Relaxed structures: Fm-3m Ir(111) on Fm-3m K2Pt(111)

4 cells of Ir(111) on 1 of K2Pt(111), with [1-10] along [10-1]; the film is strained by −2.2% and −2.2% in the plane and +1.3% along its normal. The learned potential PET-MAD placed the film on the substrate, for up to three pairs of terminations. DFT then relaxed up to 6 Å on each side of the interface, with the rest of the substrate held and the rest of the film rigid, and the same atoms of each slab alone.

The interface (Ir24K12Pt6), relaxed in r2SCAN+rVV10:
42
Lattice="5.2999 0 0 -2.65 4.5899 0 0 0 50.4" pbc="T T F"
K 0.008 0.014 7.286
Pt 2.655 1.543 8.444
K 0.01 3.073 9.523
K 2.65 1.532 11.676
Pt 0 3.06 12.744
K 0 0 13.826
K 0 3.06 15.99
Pt 0 0 17.072
K 2.65 1.53 18.154
K 0 0 20.317
Pt 2.65 1.53 21.399
K 0 3.06 22.481
K 2.65 1.53 24.645
Pt 0 3.06 25.726
K 0 0.005 26.416
K 2.648 1.567 28.986
K -0.004 3.096 28.982
Pt -0.003 0.036 29.819
Ir 1.327 0.811 32.039
Ir 3.974 0.812 32.04
Ir 2.651 3.104 32.042
Ir -0.006 3.11 32.107
Ir 1.34 2.332 34.25
Ir 0.014 0.037 34.293
Ir 2.659 0.045 34.264
Ir -1.319 2.333 34.263
Ir 0.017 1.566 36.499
Ir 2.67 1.565 36.496
Ir -1.308 3.861 36.498
Ir 1.343 3.861 36.499
Ir 1.335 0.805 38.744
Ir 3.985 0.805 38.744
Ir 0.01 3.1 38.744
Ir 2.66 3.1 38.744
Ir 0.013 0.039 40.967
Ir 2.663 0.039 40.967
Ir -1.312 2.334 40.967
Ir 1.338 2.334 40.967
Ir 0.014 1.569 43.164
Ir 2.664 1.569 43.164
Ir -1.311 3.864 43.164
Ir 1.339 3.864 43.164

The strained slab of Fm-3m Ir(111) alone (Ir24), relaxed in r2SCAN+rVV10:
24
Lattice="5.2999 0 0 -2.65 4.5899 0 0 0 25.6" pbc="T T F"
Ir 1.32 0.818 7.253
Ir 3.97 0.818 7.253
Ir -0.005 3.113 7.253
Ir 2.645 3.113 7.254
Ir 0.012 0.043 9.45
Ir 2.661 0.043 9.451
Ir -1.313 2.338 9.451
Ir 1.336 2.338 9.45
Ir 0.017 1.57 11.681
Ir 2.668 1.57 11.681
Ir -1.307 3.865 11.681
Ir 1.342 3.865 11.681
Ir 1.331 0.812 13.927
Ir 3.981 0.812 13.927
Ir 0.006 3.107 13.927
Ir 2.656 3.107 13.927
Ir 0.009 0.045 16.15
Ir 2.659 0.045 16.15
Ir -1.316 2.34 16.15
Ir 1.334 2.34 16.15
Ir 0.01 1.576 18.347
Ir 2.66 1.576 18.347
Ir -1.315 3.871 18.347
Ir 1.335 3.871 18.347
